Crystal record: Pt2CuB (Imma)

Pt2CuB was derived from Pt2PdB (Imma; itself a constructed crystal) by replacing Pd by Cu.

Our DFT code relaxed the cell in r2SCAN, with our DFT code's soft PAW datasets, plane waves to 500 eV, Gaussian smearing of 0.1 eV. A copy was also relaxed with the hybrid HSE06 (our DFT code), PBEsol (our DFT code) and the machine-learned potential PET-MAD-S 1.6.

Computing times, on virtual CPUs of a shared AMD EPYC server
Method | k-points | One run
r2SCAN (our DFT code) | 9×9×9 | 1.7 min on 1 CPU
r2SCAN (GPAW) | 9×9×9 | not given
PBEsol (our DFT code) | 9×9×9 | 62 s on 1 CPU
MS-PBEl (VASP) | 9×9×9 | not given
r2SCAN+SOC (our DFT code) | 9×9×9 | 97 s on 2 CPUs
HSE06 (our DFT code) | 7×7×7 | 54 s on 6 CPUs
HSE12s (our DFT code) | 7×7×7 | 62 s on 6 CPUs
PET-MAD-S 1.6 | n/a | under 1 s on 1 CPU
One run is the wall time to compute the 8-atom cell from scratch, at fixed geometry with those k-points, plus any analysis of its bands, orbitals and charges, which differs between methods.

HSE06 tends to make a metal's bands too wide and its moments too large, so a GGA is often nearer to measurement. The density of states is a broadened average over interpolated bands, and can be 20% or more from the value at the Fermi level itself.

Property | r2SCAN | HSE06 | PBEsol | PET-MAD-S 1.6
Formation energy (eV/atom) | −0.072 | −0.128 | −0.062 | −0.077
Volume per atom (Å³) | 12.76 | 12.76 | 12.44 | 12.62
Bulk modulus (GPa) | n/a | n/a | 200 | 167
Density of states within 0.4 eV of E_F (states/eV per atom) | 0.33 | 0.27 | 0.34 | n/a
Shear modulus (GPa) | n/a | n/a | 33 | 38
Debye temperature from elasticity (K) | n/a | n/a | 214 | 229

It has no band gap in r2SCAN. It has none in HSE06 or HSE12s either.

At 0 K, PBEsol finds no imaginary vibration at the zone centre, though PET-MAD-S 1.6 finds it unstable, with imaginary vibration in a supercell of 64 atoms (down to 41i cm⁻¹).

data_Pt2CuB
_symmetry_space_group_name_H-M 'Imma'
_symmetry_Int_Tables_number 74
_cell_length_a 5.466
_cell_length_b 7.229
_cell_length_c 5.167
_cell_angle_alpha 90
_cell_angle_beta 90
_cell_angle_gamma 90
loop_
_atom_site_label
_atom_site_fract_x
_atom_site_fract_y
_atom_site_fract_z
B1 0 0.25 0.4236
Cu1 0 0.75 0.1693
Pt1 0.25 0.0579 0.25